Relaxed structures: Fm-3m Pt(111) on R-3m Bi2GeTe4(0001)

7 cells of Pt(111) on 3 of Bi2GeTe4(0001), with [2-31] along [10-10]; the film is strained by +1.9% and +1.9% in the plane and −2.3% along its normal. The learned potential PET-MAD placed the film on the substrate, for up to three pairs of terminations. DFT then relaxed up to 6 Å on each side of the interface, with the rest of the substrate held and the rest of the film rigid, and the same atoms of each slab alone.

The interface (Bi12Ge6Pt42Te24), relaxed in r2SCAN+rVV10:
84
Lattice="0 7.5043 0 -6.4989 -3.7521 0 0 0 51.84" pbc="T T F"
Te -4.33 -2.5 6.693
Te -6.496 1.252 6.693
Te -2.163 1.252 6.693
Bi -4.327 0.001 8.435
Bi -6.493 3.754 8.435
Bi -2.161 3.754 8.435
Te -6.497 -1.249 10.543
Te -2.164 -1.249 10.543
Te -4.331 2.503 10.543
Ge -4.333 -2.501 12.18
Ge -2.166 1.251 12.18
Ge 0 5.003 12.18
Te -4.333 0 13.827
Te 0 0 13.827
Te -2.166 3.752 13.827
Bi -2.166 -1.251 15.92
Bi -4.333 2.501 15.92
Bi 0 2.501 15.92
Te -4.333 -2.501 17.666
Te -2.166 1.251 17.666
Te 0 5.003 17.666
Te -4.333 0 20.787
Te 0 0 20.787
Te -2.166 3.752 20.787
Bi -2.166 -1.251 22.533
Bi -4.333 2.501 22.533
Bi 0 2.501 22.533
Te -4.333 -2.501 24.625
Te -2.166 1.251 24.625
Te 0 5.003 24.625
Ge -4.333 0 26.273
Ge 0 0 26.273
Ge -2.166 3.752 26.273
Te -2.211 -1.251 27.909
Te -6.478 -1.213 27.91
Te -4.316 2.463 27.91
Bi -2.075 1.315 30.01
Bi -4.327 4.894 30.007
Bi -0.101 5.052 30.007
Te -4.334 0 31.533
Te -0.003 0 31.99
Te -2.168 3.751 31.976
Pt -5.233 -2.649 34.083
Pt -4.337 0.002 34.06
Pt -1.593 0.548 34.086
Pt -6.183 2.103 34.088
Pt -3.427 2.679 34.102
Pt -0.608 3.203 34.105
Pt -2.473 5.379 34.104
Pt -4.047 -1.612 36.33
Pt -5.885 0.543 36.335
Pt -3.1 1.06 36.33
Pt -0.328 1.605 36.358
Pt -4.958 3.218 36.358
Pt -2.176 3.749 36.377
Pt -1.248 6.421 36.357
Pt -5.588 -1.074 38.541
Pt -2.803 -0.546 38.541
Pt -4.649 1.602 38.542
Pt -0.015 -0.006 38.551
Pt -1.882 2.13 38.555
Pt -3.731 4.297 38.554
Pt -0.93 4.814 38.556
Pt -5.279 -2.688 40.733
Pt -4.351 -0.008 40.733
Pt -1.565 0.528 40.733
Pt -6.208 2.137 40.733
Pt -3.422 2.673 40.733
Pt -0.637 3.209 40.733
Pt -2.494 5.353 40.733
Pt -4.045 -1.616 42.926
Pt -5.901 0.528 42.926
Pt -3.116 1.064 42.926
Pt -0.331 1.6 42.926
Pt -4.973 3.208 42.926
Pt -2.188 3.744 42.926
Pt -1.259 6.424 42.926
Pt -5.597 -1.081 45.159
Pt -2.812 -0.545 45.159
Pt -0.027 -0.009 45.159
Pt -4.669 1.599 45.159
Pt -1.884 2.135 45.159
Pt -3.74 4.279 45.159
Pt -0.955 4.815 45.159

The strained slab of Fm-3m Pt(111) alone (Pt42), relaxed in r2SCAN+rVV10:
42
Lattice="0 7.5043 0 -6.4989 -3.7521 0 0 0 25.6" pbc="T T F"
Pt -5.273 -2.685 7.296
Pt -4.344 -0.005 7.296
Pt -1.559 0.531 7.296
Pt -6.201 2.139 7.296
Pt -3.416 2.675 7.296
Pt -0.631 3.211 7.296
Pt -2.487 5.355 7.296
Pt -4.038 -1.614 9.532
Pt -5.894 0.53 9.532
Pt -3.109 1.067 9.532
Pt -0.324 1.602 9.532
Pt -4.966 3.211 9.532
Pt -2.181 3.747 9.532
Pt -1.252 6.427 9.532
Pt -5.582 -1.076 11.716
Pt -2.797 -0.54 11.716
Pt -0.012 -0.004 11.716
Pt -4.654 1.604 11.716
Pt -1.869 2.14 11.716
Pt -3.725 4.284 11.716
Pt -0.94 4.82 11.716
Pt -5.273 -2.686 13.898
Pt -4.344 -0.006 13.898
Pt -1.559 0.53 13.898
Pt -6.201 2.138 13.898
Pt -3.416 2.674 13.898
Pt -0.631 3.21 13.898
Pt -2.487 5.354 13.898
Pt -4.038 -1.615 16.092
Pt -5.895 0.529 16.092
Pt -3.11 1.065 16.092
Pt -0.324 1.602 16.092
Pt -4.966 3.21 16.092
Pt -2.181 3.746 16.092
Pt -1.253 6.426 16.092
Pt -5.591 -1.079 18.325
Pt -2.806 -0.543 18.325
Pt -0.02 -0.007 18.325
Pt -4.662 1.601 18.325
Pt -1.877 2.137 18.325
Pt -3.734 4.281 18.325
Pt -0.949 4.817 18.325
